Relaxed structures from a DFT study of these cases:
- an O vacancy with 2 N in place of 2 O beside it near the interface of amorphous Al2O3 on amorphous InGaZnO4
- an O vacancy near the interface of amorphous Al2O3 on amorphous InGaZnO4

They can include metastable forms and reference structures, such as a clean host or a free molecule. Learned potentials proposed many of the starting structures, and made any amorphous part.

A periodic cell (Al52Ga20In20N2O155Zn20, charge +2), relaxed in r2SCAN:
269
Lattice="11 0 0 0 11 0 0 0 25.6374" pbc="T T T"
Ga 8.32 3.679 0.231
O 7.451 9.468 0.193
O 0.265 9.847 0.207
In 2.489 3.804 0.346
Zn 3.482 0.469 0.613
O 5.621 7.152 0.669
Zn 6.916 0.263 0.842
In 9.333 9.003 0.896
Ga 5.726 5.246 1.033
In 3.52 7.492 1.043
O 8.941 5.255 1.114
In 10.871 6.11 1.127
O 5.711 3.154 1.247
O 1.347 7.644 1.197
O 3.781 5.274 1.274
Zn 10.948 2.885 1.543
O 0.333 0.943 1.613
O 2.918 2.095 1.568
O 9.046 2.594 1.596
O 3.295 9.827 1.657
Zn 1.39 9.558 1.849
O 0.924 4.519 2.241
O 8.726 10.481 2.261
O 9.616 7.554 2.506
O 5.92 0.468 2.665
O 6.371 5.494 2.783
Ga 10.26 0.32 2.906
Ga 5.532 2.323 2.857
Zn 8.381 5.82 2.943
Zn 3.867 4.842 3.102
O 3.986 7.579 3.078
Ga 2.533 1.882 3.338
Zn 8.636 2.75 3.439
In 4.318 9.741 3.493
O 0.327 9.833 3.504
O 3.993 3.02 3.811
O 0.897 2.38 4.033
Ga 0.501 4.25 4.009
O 9.642 4.365 4.027
In 7.484 10.568 4.023
O 6.832 2.807 4.074
Ga 10.258 8.319 4.085
O 6.124 9.008 4.239
O 3.048 0.354 4.281
O 9.309 1.022 4.294
In 5.762 6.857 4.258
Zn 2.51 7.165 4.345
O 0.594 7.223 4.718
O 3.785 5.65 4.815
O 7.997 6.409 4.912
Zn 1.629 10.133 5.033
O 3.108 8.86 5.206
O 9.023 9.22 5.232
O 1.277 4.628 5.632
O 7.178 0.625 5.898
Ga 6.558 2.468 5.867
In 3.346 3.901 5.974
In 8.942 4.617 5.989
Zn 0.604 2.458 6.114
In 9.518 0.353 6.332
Zn 3.569 0.803 6.288
O 4.835 2.285 6.412
O 5.705 7.006 6.396
Zn 0.742 6.431 6.539
In 7.943 7.77 6.495
O 0.475 10.51 6.501
O 2.306 2.19 6.682
O 9.843 2.544 6.708
N 7.267 3.856 6.963
In 4.095 8.275 6.963
O 4.475 10.387 7.242
Zn 5.919 5.269 7.425
N 10.25 5.536 7.394
O 1.823 7.789 7.558
O 4.185 4.45 7.805
In 6.527 10.867 7.825
O 9.203 6.498 7.913
Ga 0.868 9.405 7.944
O 7.161 8.877 7.994
O 8.595 0.432 8.188
In 8.205 2.542 8.496
Ga 4.555 2.724 8.49
O 6.202 1.848 8.723
In 0.006 3.895 8.924
O 10.288 9.285 8.858
O 4.232 8.387 9.048
O 3.549 1.273 9.094
O 2.033 10.106 9.188
Ga 3.914 10.359 9.175
O 6.179 6.044 9.306
O 10.907 1.718 9.358
Zn 8.156 5.671 9.434
Zn 2.322 7.558 9.516
Zn 1.674 1.06 9.575
O 9.058 4.02 9.724
In 6.351 8.268 9.846
O 5.715 10.412 9.877
O 1.734 4.169 9.951
In 9.693 0.127 10.077
Ga 10.042 8.054 10.239
O 4.576 3.519 10.306
O 0.56 7.032 10.412
Ga 4.854 5.329 10.45
O 8.314 7.322 10.474
Zn 6.226 1.257 10.628
O 8.171 1.524 10.579
O 3.351 6.47 10.722
Ga 2.903 3.123 11.097
O 9.845 9.517 11.425
O 2.092 1.538 11.467
In 1.294 5.489 11.702
In 9.143 2.909 11.798
O 3.403 9.371 11.811
Ga 4.252 7.572 12.016
O 5.916 8.555 12.028
O 5.511 6.006 12.086
O 5.222 1.286 12.231
O 10.909 3.864 12.193
Zn 7.623 6.417 12.199
O 8.091 4.614 12.432
Zn 4.957 10.398 12.418
O 2.895 4.304 12.483
O 10.152 1.144 12.694
Ga 0.99 1.346 12.916
Ga 9.836 9.066 13.205
Ga 2.277 9.147 13.277
O 8.341 7.869 13.359
Zn 4.363 4.941 13.475
O 3.229 7.357 13.499
O 0.555 8.322 13.471
Ga 5.939 2.072 13.692
O 7.805 2.233 13.73
O 0.666 5.67 13.729
Ga 6.71 8.547 13.844
O 1.576 10.834 13.801
O 5.876 3.873 14.037
Al 0.05 4.058 14.01
Al 7.737 4.116 14.086
O 6.231 10.289 14.076
O 0.988 2.576 14.264
Al 0.655 7.061 14.733
O 9.537 10.022 14.716
In 9.334 1.123 14.775
O 9.444 3.864 14.826
O 7.465 5.649 15.045
O 3.138 9.298 15.05
O 5.723 7.676 15.235
O 4.131 5.756 15.345
Al 3.654 7.574 15.322
O 5.311 1.513 15.373
Al 1.96 10.518 15.541
Al 6.174 0.002 15.69
O 10.228 7.304 15.71
O 3.072 3.458 15.793
Al 5.827 5.762 15.844
O 2 6.852 15.807
Al 1.412 2.563 16.031
O 0.673 4.301 16.114
Al 2.452 5.101 16.08
Al 8.645 6.564 16.063
O 7.813 0.388 16.213
Al 9.853 9.047 16.23
O 2.264 1.044 16.267
O 0.56 9.703 16.323
O 10.546 1.919 16.435
Al 4.598 2.833 16.39
O 8.167 8.309 16.359
Al 9.841 3.63 16.652
O 5.745 4.165 16.773
O 5.543 9.813 16.813
Al 6.51 8.275 16.947
O 8.079 2.862 17.229
O 8.928 5.192 17.194
O 3.978 7.726 17.301
O 6.647 6.447 17.378
Al 7.283 4.371 17.614
O 2.781 10.243 17.73
Al 7.893 1.21 17.763
O 4.303 2 17.904
O 2.542 5.241 17.854
Al 4.215 9.363 17.866
O 1.545 2.595 18.044
Al 1.062 9.635 18.02
Al 2.662 1.107 18.108
Al 2.735 6.916 18.309
O 10.14 9.122 18.371
O 10.323 3.538 18.483
Al 10.89 1.813 18.616
Al 1.159 4.328 18.599
O 1.375 8.003 18.558
O 6.485 0.588 18.656
O 9.318 0.841 18.73
O 6.743 8.547 18.732
O 0.85 0.213 18.813
O 0.124 5.772 18.879
Al 7.207 6.828 19.148
Al 9.457 5.072 19.196
Al 10.699 7.466 19.219
O 7.453 4.79 19.327
O 8.949 6.875 19.321
Al 5.112 1.568 19.442
Al 9.474 10.302 19.576
O 4.568 9.396 19.657
Al 6.39 10.024 19.787
O 3.371 0.942 19.873
O 3.46 6.769 19.929
O 1.878 4.251 20.316
O 0.433 1.915 20.431
O 5.958 2.867 20.431
O 5.96 6.444 20.374
O 8.008 10.186 20.498
Al 0.951 0.198 20.683
Al 4.835 7.804 20.737
Al 6.151 4.679 20.77
O 5.606 0.407 20.905
O 9.738 4.696 20.924
O 2.092 9.794 20.851
Al 3.765 10.53 20.93
Al 2.944 5.488 21.03
O 0.106 7.502 20.953
O 10.45 10.302 21.01
Al 1.289 3.01 21.439
O 6.177 8.827 21.501
O 4.371 4.594 21.649
Al 1.666 8.169 21.726
Al 6.558 1.747 21.753
Al 0.039 5.789 21.752
O 3.592 8.21 22.01
O 1.804 6.279 22.125
Al 7.607 9.607 22.113
O 8.224 2.301 22.251
O 7.17 4.828 22.306
Al 8.861 4.144 22.388
O 0.949 0.453 22.512
O 2.674 2.439 22.473
O 0.425 3.974 22.604
Al 10.602 10.184 22.805
O 3.88 10.939 22.753
Al 4.136 3.34 22.882
O 9.795 5.937 23.047
O 9.054 9.03 22.96
O 7.085 0.091 23.107
O 5.584 2.334 23.14
O 0.764 8.832 23.245
Al 2.44 0.827 23.253
Al 4.103 7.88 23.628
Al 6.56 5.71 23.717
O 5.017 6.427 23.685
Al 9.243 7.418 23.716
Al 8.437 1.373 23.781
Al 5.357 10.822 23.755
O 9.924 0.433 24.151
O 9.267 3.621 24.196
O 7.563 7.116 24.23
O 5.289 9.109 24.247
Al 0.03 3.941 24.275
O 4.043 3.436 24.66
O 2.778 8 24.775
O 2.1 0.493 24.909
Al 1.007 8.361 24.974
Al 5.672 2.591 25.079
O 6.649 4.536 25.114
O 7.464 1.917 25.198
O 0.956 5.104 25.226
O 10.254 7.6 25.183
Al 6.474 8.177 25.178
O 5.188 0.752 25.291
O 0.553 2.56 25.274
Al 0.381 0.692 25.403

A periodic cell (Al52Ga20In20N2O155Zn20, charge +2, net moment 2 μB), relaxed in r2SCAN:
269
Lattice="11 0 0 0 11 0 0 0 25.6374" pbc="T T T"
Ga 8.344 3.723 0.305
O 7.563 9.494 0.252
O 0.318 9.914 0.271
In 2.573 3.906 0.501
Zn 6.981 0.283 0.734
Zn 3.584 0.556 0.736
O 5.728 7.181 0.693
Ga 5.811 5.299 1.021
In 9.416 9.112 1.042
O 8.986 5.327 1.065
In 3.605 7.522 1.092
O 5.935 3.245 1.194
In 10.968 6.146 1.187
O 1.424 7.71 1.167
O 3.922 5.301 1.428
O 9.115 2.652 1.627
O 3.176 2.23 1.726
Zn 0.021 2.891 1.663
O 3.371 9.828 1.671
O 0.451 0.967 1.765
Zn 1.479 9.625 1.884
O 0.959 4.477 2.203
O 5.888 0.407 2.439
O 8.799 10.652 2.441
O 9.583 7.584 2.544
Ga 5.89 2.247 2.68
O 6.383 5.494 2.895
Zn 8.455 5.828 2.897
Ga 10.378 0.308 3.093
O 4.224 7.614 3.112
Zn 4.422 4.818 3.309
Ga 2.946 2.067 3.528
Zn 8.941 2.905 3.523
O 0.392 9.725 3.554
In 4.306 9.853 3.554
O 0.921 6.729 3.736
O 7.216 2.241 3.978
O 4.677 2.911 3.971
Ga 1.157 4.88 4.039
Ga 10.633 8.004 4.02
O 9.547 4.628 4.118
In 7.335 10.935 4.091
O 3.018 0.408 4.257
Zn 2.721 7.169 4.259
In 5.992 7.184 4.26
O 6.108 9.254 4.346
O 1.667 3.017 4.392
O 10.154 1.483 4.499
O 3.069 5.256 4.587
O 7.906 6.834 5.04
Zn 1.642 10.258 5.032
O 2.956 8.852 5.129
O 8.781 10.116 5.382
Ga 5.856 2.525 5.603
Zn 0.245 2.849 5.71
O 6.31 0.747 5.817
O 10.476 8.007 5.845
In 8.526 4.937 5.898
O 0.807 4.89 5.967
O 5.037 6.75 6.112
In 2.783 4.111 6.417
In 8.495 8.338 6.449
In 9.781 0.554 6.469
O 4.157 2.435 6.614
N 6.843 3.854 6.613
O 0.78 10.723 6.708
Zn 0.191 6.473 6.897
In 3.85 8.227 6.923
O 9.758 2.679 7.005
Zn 2.787 0.953 7.09
O 1.527 2.537 7.259
Zn 5.668 5.321 7.277
O 4.064 10.335 7.327
N 9.399 5.934 7.603
O 1.699 7.666 7.584
In 6.248 10.817 7.638
O 6.993 8.804 7.765
Ga 0.769 9.28 7.879
O 8.337 0.482 8.017
O 3.978 4.593 8.129
In 7.868 2.631 8.163
Ga 4.344 2.704 8.575
O 10.059 9.053 8.605
O 5.992 1.837 8.691
In 0.078 3.063 8.79
O 4.225 8.214 9.027
O 3.297 1.123 9.112
Zn 8.283 5.535 9.185
O 6.185 5.913 9.156
Ga 3.826 10.144 9.24
O 1.919 9.72 9.339
O 10.871 1.102 9.459
O 9.05 3.721 9.561
Zn 2.213 7.584 9.55
In 6.323 8.118 9.653
O 5.657 10.315 9.764
In 9.281 10.886 9.865
Zn 1.582 0.534 10.033
O 1.475 3.879 10.095
Ga 9.963 7.927 10.146
Ga 4.683 5.257 10.153
O 8.259 7.171 10.307
O 4.44 3.405 10.379
O 0.457 6.93 10.354
Zn 6.048 1.162 10.553
O 7.966 1.253 10.67
O 3.201 6.373 10.683
Ga 2.798 3.014 11.194
O 9.799 9.41 11.279
O 2.087 1.401 11.647
In 1.234 5.418 11.605
In 8.956 2.676 11.733
O 3.379 9.339 11.768
O 5.447 5.905 11.853
Ga 4.234 7.488 11.903
Zn 7.499 6.318 12.032
O 5.892 8.471 11.963
O 5.138 1.204 12.228
O 10.661 3.77 12.274
O 8.197 4.572 12.394
Zn 4.971 10.305 12.426
O 2.771 4.253 12.535
O 10.123 1.108 12.767
Ga 0.946 1.194 13.056
Ga 9.797 8.965 13.07
O 8.303 7.776 13.221
Ga 2.291 9.086 13.283
Zn 4.346 4.922 13.358
O 3.277 7.309 13.438
O 0.545 8.264 13.375
Ga 5.888 2.041 13.644
O 0.467 5.614 13.572
O 7.76 2.186 13.677
Ga 6.695 8.462 13.781
O 5.879 3.863 13.908
O 1.55 10.714 13.908
Al 7.742 4.074 14.053
O 6.236 10.211 14.06
O 1.003 2.551 14.245
Al 0.018 4.016 14.153
Al 0.617 6.976 14.613
O 9.502 9.953 14.569
In 9.29 1.079 14.781
O 9.384 3.766 14.864
O 7.466 5.602 15.007
O 3.137 9.209 15.048
O 5.738 7.619 15.214
O 4.146 5.691 15.303
Al 3.66 7.495 15.284
O 5.326 1.481 15.351
O 10.197 7.233 15.597
O 1.98 6.756 15.655
Al 1.984 10.409 15.663
Al 6.173 10.95 15.668
O 3.075 3.402 15.811
Al 5.836 5.716 15.82
Al 1.408 2.52 16.035
O 0.663 4.278 15.987
Al 9.84 8.981 16.029
Al 2.466 5.052 16.052
Al 8.63 6.502 16.063
O 7.821 0.33 16.207
O 2.248 1.001 16.276
O 8.193 8.272 16.345
O 10.544 1.882 16.415
Al 4.598 2.771 16.408
O 0.477 9.653 16.364
Al 9.781 3.545 16.688
O 5.763 4.11 16.739
O 5.529 9.762 16.792
Al 6.526 8.242 16.935
O 8.926 5.136 17.184
O 8.073 2.798 17.255
O 3.957 7.657 17.272
O 6.677 6.406 17.35
Al 7.281 4.319 17.628
O 2.734 10.158 17.648
Al 7.909 1.138 17.785
O 2.51 5.218 17.823
Al 4.193 9.302 17.849
O 4.307 1.939 17.92
O 1.54 2.591 18.035
Al 2.64 1.06 18.128
Al 0.984 9.582 18.083
Al 2.748 6.871 18.339
O 10.325 3.508 18.493
O 1.391 7.947 18.56
O 10.21 9.1 18.589
O 6.494 0.53 18.651
Al 10.911 1.793 18.674
Al 1.179 4.306 18.66
O 6.757 8.508 18.715
O 0.902 0.212 18.832
O 9.348 0.811 18.752
O 0.136 5.741 18.909
Al 9.47 5.046 19.225
Al 7.22 6.795 19.151
O 7.475 4.743 19.332
O 8.959 6.832 19.326
Al 10.713 7.439 19.287
Al 5.127 1.518 19.473
O 4.559 9.345 19.634
Al 9.497 10.306 19.676
Al 6.395 9.972 19.801
O 3.349 0.89 19.879
O 3.478 6.732 19.944
O 1.921 4.234 20.348
O 5.967 6.394 20.353
O 0.481 1.924 20.46
O 5.996 2.804 20.467
O 8.006 10.185 20.525
Al 1.006 0.203 20.733
Al 4.858 7.768 20.742
Al 6.171 4.627 20.791
O 5.575 0.355 20.886
O 2.093 9.76 20.868
O 9.79 4.706 20.954
O 0.122 7.482 21.018
Al 3.781 10.487 20.957
Al 2.975 5.478 21.073
O 10.467 10.39 21.103
Al 1.339 3.001 21.496
O 6.214 8.782 21.468
O 4.406 4.59 21.667
Al 6.606 1.658 21.832
Al 0.074 5.785 21.825
Al 1.683 8.172 21.784
O 3.633 8.22 22.022
O 1.843 6.279 22.165
Al 7.609 9.616 22.151
O 8.28 2.336 22.262
O 7.216 4.858 22.299
Al 8.893 4.179 22.395
O 2.727 2.464 22.533
O 1.034 0.477 22.557
O 0.472 3.982 22.649
O 3.896 10.93 22.782
Al 4.173 3.386 22.948
Al 10.639 10.246 22.888
O 7.003 0.102 23.027
O 9.084 9.083 23.01
O 9.815 5.936 23.116
O 5.63 2.398 23.156
Al 2.504 0.857 23.334
O 0.796 8.86 23.298
Al 4.167 7.902 23.648
Al 6.619 5.77 23.697
O 5.054 6.434 23.671
Al 9.31 7.465 23.778
Al 5.372 10.827 23.776
Al 8.731 1.706 23.876
O 10.036 0.531 24.218
O 9.355 3.525 24.214
O 7.607 7.175 24.213
Al 0.133 3.951 24.341
O 5.369 9.119 24.278
O 4.098 3.492 24.728
O 2.857 8.035 24.799
O 2.196 0.553 25.007
Al 5.747 2.629 25.042
Al 1.069 8.395 25.033
O 6.744 4.609 25.08
O 7.538 1.953 25.194
O 1.036 5.16 25.238
Al 6.574 8.223 25.216
O 5.229 0.808 25.275
O 10.295 7.67 25.254
O 0.641 2.596 25.373
Al 0.482 0.748 25.526

A periodic cell (Al52Ga20In20N2O155Zn20, charge +3, net moment 3 μB), relaxed in r2SCAN:
269
Lattice="11 0 0 0 11 0 0 0 25.6374" pbc="T T T"
O 7.577 9.5 0.245
Ga 8.346 3.714 0.304
O 0.32 9.915 0.273
In 2.571 3.909 0.518
O 5.723 7.174 0.697
Zn 6.998 0.283 0.77
Zn 3.586 0.551 0.751
Ga 5.809 5.291 1.035
O 8.998 5.32 1.044
In 3.601 7.517 1.111
In 9.421 9.114 1.062
O 5.925 3.24 1.196
In 10.975 6.143 1.194
O 1.425 7.713 1.17
O 3.921 5.301 1.437
O 9.115 2.648 1.624
O 3.168 2.225 1.726
Zn 0.021 2.886 1.674
O 3.373 9.814 1.669
O 0.446 0.963 1.769
Zn 1.481 9.631 1.9
O 0.969 4.473 2.191
O 5.879 0.406 2.441
O 8.787 10.664 2.433
O 9.582 7.574 2.542
Ga 5.88 2.246 2.686
O 6.389 5.491 2.897
Zn 8.455 5.818 2.884
Ga 10.368 0.307 3.1
O 4.224 7.603 3.124
Zn 4.422 4.823 3.325
Ga 2.939 2.067 3.531
Zn 8.935 2.903 3.527
O 0.38 9.72 3.551
In 4.299 9.846 3.563
O 0.919 6.72 3.721
O 7.211 2.239 3.976
O 4.668 2.911 3.973
Ga 1.153 4.873 4.039
Ga 10.63 7.993 4.023
O 9.548 4.63 4.106
In 7.328 10.939 4.103
O 3.005 0.402 4.245
Zn 2.717 7.162 4.273
In 5.998 7.185 4.27
O 6.106 9.255 4.344
O 1.646 3.011 4.376
O 10.144 1.484 4.498
O 3.062 5.25 4.595
O 7.911 6.84 5.046
Zn 1.632 10.256 5.034
O 2.947 8.851 5.129
O 8.784 10.117 5.377
Ga 5.846 2.528 5.607
Zn 0.244 2.847 5.713
O 6.299 0.75 5.818
O 10.481 8.005 5.845
In 8.528 4.94 5.892
O 0.802 4.889 5.967
O 5.029 6.748 6.111
In 2.777 4.119 6.432
In 9.778 0.555 6.47
In 8.503 8.344 6.456
O 4.15 2.442 6.617
N 6.842 3.858 6.606
O 0.777 10.726 6.708
Zn 0.19 6.471 6.903
In 3.846 8.227 6.926
O 9.756 2.682 7.005
Zn 2.782 0.953 7.095
O 1.525 2.538 7.26
Zn 5.669 5.323 7.274
O 4.059 10.334 7.329
N 9.398 5.929 7.603
O 1.698 7.664 7.583
In 6.241 10.818 7.64
O 6.989 8.807 7.76
Ga 0.767 9.278 7.876
O 8.331 0.485 8.014
O 3.98 4.597 8.139
In 7.864 2.635 8.153
Ga 4.342 2.702 8.576
O 10.051 9.048 8.591
O 5.991 1.837 8.686
In 0.074 3.062 8.789
O 4.222 8.212 9.03
O 3.295 1.124 9.114
Zn 8.278 5.533 9.181
O 6.184 5.915 9.153
Ga 3.821 10.142 9.244
O 1.913 9.718 9.338
O 10.863 1.105 9.463
O 9.042 3.717 9.564
Zn 2.209 7.584 9.55
In 6.321 8.118 9.644
O 5.652 10.313 9.769
In 9.273 10.887 9.858
Zn 1.576 0.534 10.027
O 1.475 3.874 10.093
Ga 4.676 5.256 10.139
Ga 9.96 7.923 10.133
O 8.255 7.171 10.304
O 4.444 3.403 10.38
O 0.453 6.927 10.352
Zn 6.045 1.167 10.547
O 7.96 1.244 10.681
O 3.195 6.371 10.684
Ga 2.802 3.009 11.19
O 9.797 9.407 11.265
O 2.089 1.398 11.643
In 1.235 5.413 11.596
In 8.953 2.687 11.713
O 5.442 5.903 11.848
O 3.384 9.338 11.758
Ga 4.233 7.485 11.897
Zn 7.495 6.319 12.019
O 5.894 8.467 11.966
O 5.136 1.206 12.225
O 10.654 3.777 12.273
O 8.196 4.577 12.399
Zn 4.984 10.305 12.404
O 2.767 4.243 12.537
O 10.121 1.124 12.764
Ga 0.943 1.202 13.044
Ga 9.797 8.962 13.049
O 8.309 7.767 13.229
Zn 4.349 4.916 13.339
Ga 2.295 9.094 13.268
O 3.277 7.317 13.438
O 0.549 8.269 13.367
Ga 5.888 2.045 13.634
O 0.491 5.609 13.577
O 7.76 2.194 13.677
Ga 6.697 8.462 13.769
O 5.876 3.866 13.921
O 1.541 10.717 13.895
Al 0.017 4.016 14.143
Al 7.742 4.071 14.053
O 6.244 10.209 14.058
O 0.989 2.543 14.255
O 9.499 9.963 14.544
Al 0.636 6.982 14.598
In 9.294 1.093 14.77
O 9.388 3.768 14.872
O 7.473 5.591 15.025
O 3.132 9.215 15.048
O 5.75 7.618 15.219
O 5.332 1.483 15.344
O 4.142 5.695 15.304
Al 3.662 7.501 15.273
O 10.214 7.238 15.584
Al 1.972 10.414 15.637
O 1.982 6.765 15.668
Al 6.184 10.955 15.658
O 3.073 3.402 15.813
Al 5.834 5.719 15.814
Al 1.411 2.519 16.034
O 0.659 4.278 16.001
Al 2.466 5.053 16.043
Al 8.651 6.502 16.041
Al 9.841 8.986 15.986
O 7.83 0.347 16.204
O 2.246 0.994 16.275
O 10.547 1.885 16.449
Al 4.608 2.778 16.39
O 8.211 8.266 16.352
O 0.468 9.662 16.362
Al 9.797 3.564 16.686
O 5.763 4.118 16.745
O 5.55 9.77 16.797
Al 6.539 8.241 16.931
O 8.955 5.168 17.204
O 8.087 2.827 17.268
O 3.967 7.672 17.263
O 6.68 6.402 17.366
Al 7.287 4.353 17.618
O 2.737 10.158 17.669
Al 7.918 1.159 17.777
O 2.486 5.226 17.822
Al 4.206 9.315 17.842
O 4.317 1.939 17.9
O 1.549 2.583 18.036
Al 2.653 1.062 18.115
Al 0.986 9.59 18.072
Al 2.752 6.884 18.3
O 10.347 3.526 18.5
O 1.372 7.935 18.542
Al 10.913 1.789 18.644
O 10.214 9.099 18.61
O 6.51 0.546 18.656
Al 1.183 4.285 18.66
O 6.777 8.512 18.719
O 0.897 0.207 18.841
O 9.348 0.819 18.76
O 0.154 5.726 19.049
Al 7.227 6.8 19.155
Al 10.708 7.438 19.223
O 7.487 4.756 19.337
Al 9.457 5.02 19.259
O 8.978 6.83 19.383
Al 5.138 1.542 19.45
O 4.571 9.361 19.636
Al 9.499 10.318 19.681
Al 6.41 9.983 19.792
O 3.356 0.923 19.87
O 3.491 6.75 19.904
O 1.948 4.196 20.332
O 5.969 6.403 20.359
O 0.47 1.924 20.461
O 5.98 2.824 20.466
O 8.014 10.19 20.54
Al 1.01 0.21 20.727
Al 4.862 7.781 20.739
Al 6.158 4.639 20.791
O 5.577 0.373 20.879
O 2.137 9.788 20.878
Al 3.818 10.546 20.941
O 9.745 4.633 20.994
Al 2.983 5.47 20.982
O 0.15 7.503 21.027
O 10.498 10.335 21.101
Al 1.369 2.974 21.493
O 6.204 8.794 21.477
O 4.375 4.609 21.667
Al 6.575 1.656 21.832
Al 1.761 8.277 21.838
Al 0.01 5.666 21.855
O 1.739 6.342 21.983
O 3.628 8.155 22.049
Al 7.605 9.614 22.161
O 8.251 2.297 22.254
O 7.183 4.845 22.308
Al 8.805 4.091 22.401
O 2.747 2.444 22.529
O 1.036 0.485 22.551
O 0.559 4.02 22.651
O 3.906 10.914 22.78
Al 10.638 10.256 22.901
O 7 0.097 23.041
Al 4.168 3.398 22.958
O 9.093 9.071 22.998
O 9.812 5.961 23.118
O 5.624 2.408 23.158
Al 2.512 0.845 23.341
O 0.816 8.877 23.302
Al 6.615 5.763 23.72
O 5.042 6.4 23.684
Al 4.186 7.88 23.679
Al 9.297 7.468 23.806
Al 5.372 10.814 23.799
Al 8.7 1.66 23.874
O 10.027 0.514 24.206
O 9.355 3.506 24.164
O 7.596 7.176 24.221
Al 0.132 3.937 24.34
O 5.371 9.105 24.292
O 4.09 3.496 24.733
O 2.849 8.006 24.792
O 2.198 0.542 25.009
Al 5.736 2.624 25.054
O 6.753 4.601 25.089
Al 1.069 8.398 25.055
O 7.535 1.951 25.198
O 1.034 5.156 25.226
Al 6.581 8.225 25.244
O 5.225 0.805 25.28
O 10.3 7.678 25.258
O 0.626 2.583 25.365
Al 0.486 0.744 25.539
